Relaxed crystal structures

Cu3FeSe4 (P-43m), relaxed in r2SCAN:
{"group": "P-43m", "cell": {"a": 5.528}, "sites": [["Cu", "3c", 0, 0.5, 0.5], ["Fe", "1b", 0.5, 0.5, 0.5], ["Se", "4e", 0.2513, 0.2513, 0.2513]]}

CoFe2Se4 (C2/m), relaxed in r2SCAN:
{"group": "I2/m", "cell": {"a": 7.174, "b": 3.372, "c": 11.741, "beta": 78.59}, "sites": [["Co", "2a", 0, 0, 0], ["Fe", "4i", 0.9181, 0, 0.2277], ["Se", "4i", 0.3684, 0, 0.3796], ["Se", "4i", 0.349, 0, 0.8775]]}

FeCo2Sn3 (Cmmm), relaxed in r2SCAN:
{"group": "Cmmm", "cell": {"a": 5.539, "b": 8.699, "c": 4.354}, "sites": [["Sn", "2a", 0, 0, 0], ["Fe", "2b", 0.5, 0, 0], ["Co", "4e", 0.25, 0.25, 0], ["Sn", "4j", 0, 0.3222, 0.5]]}

FeCoGa2 (I4/mmm), relaxed in r2SCAN:
{"group": "I4/mmm", "cell": {"a": 3.906, "c": 6.383}, "sites": [["Fe", "2a", 0, 0, 0], ["Co", "2b", 0, 0, 0.5], ["Ga", "4d", 0, 0.5, 0.25]]}

FeCoGa2 (Fm-3m), no spin, relaxed in r2SCAN:
{"group": "Fm-3m", "cell": {"a": 5.695}, "sites": [["Fe", "4a", 0, 0, 0], ["Co", "4b", 0.5, 0.5, 0.5], ["Ga", "8c", 0.25, 0.25, 0.25]]}

FeCo2Si6 (Immm), relaxed in r2SCAN:
{"group": "Immm", "cell": {"a": 3.763, "b": 11.314, "c": 5.333}, "sites": [["Fe", "2a", 0, 0, 0], ["Co", "4g", 0, 0.3326, 0], ["Si", "4j", 0.5, 0, 0.2512], ["Si", "8l", 0, 0.1663, 0.2497]]}

FeCoAs2 (Pmn21), relaxed in r2SCAN:
{"group": "Pmn2_1", "cell": {"a": 3.362, "b": 5.394, "c": 5.912}, "sites": [["Fe", "2a", 0, 0.753, 0.2], ["Co", "2a", 0, 0.247, 0.2985], ["As", "2a", 0, 0.9468, 0.5785], ["As", "2a", 0, 0.4577, 0.9177]]}

VFeAs2 (Pmn21), relaxed in r2SCAN:
{"group": "Pmn2_1", "cell": {"a": 3.379, "b": 5.675, "c": 6.216}, "sites": [["Fe", "2a", 0, 0.7495, 0.2], ["V", "2a", 0, 0.2555, 0.3103], ["As", "2a", 0, 0.9598, 0.589], ["As", "2a", 0, 0.4423, 0.9324]]}
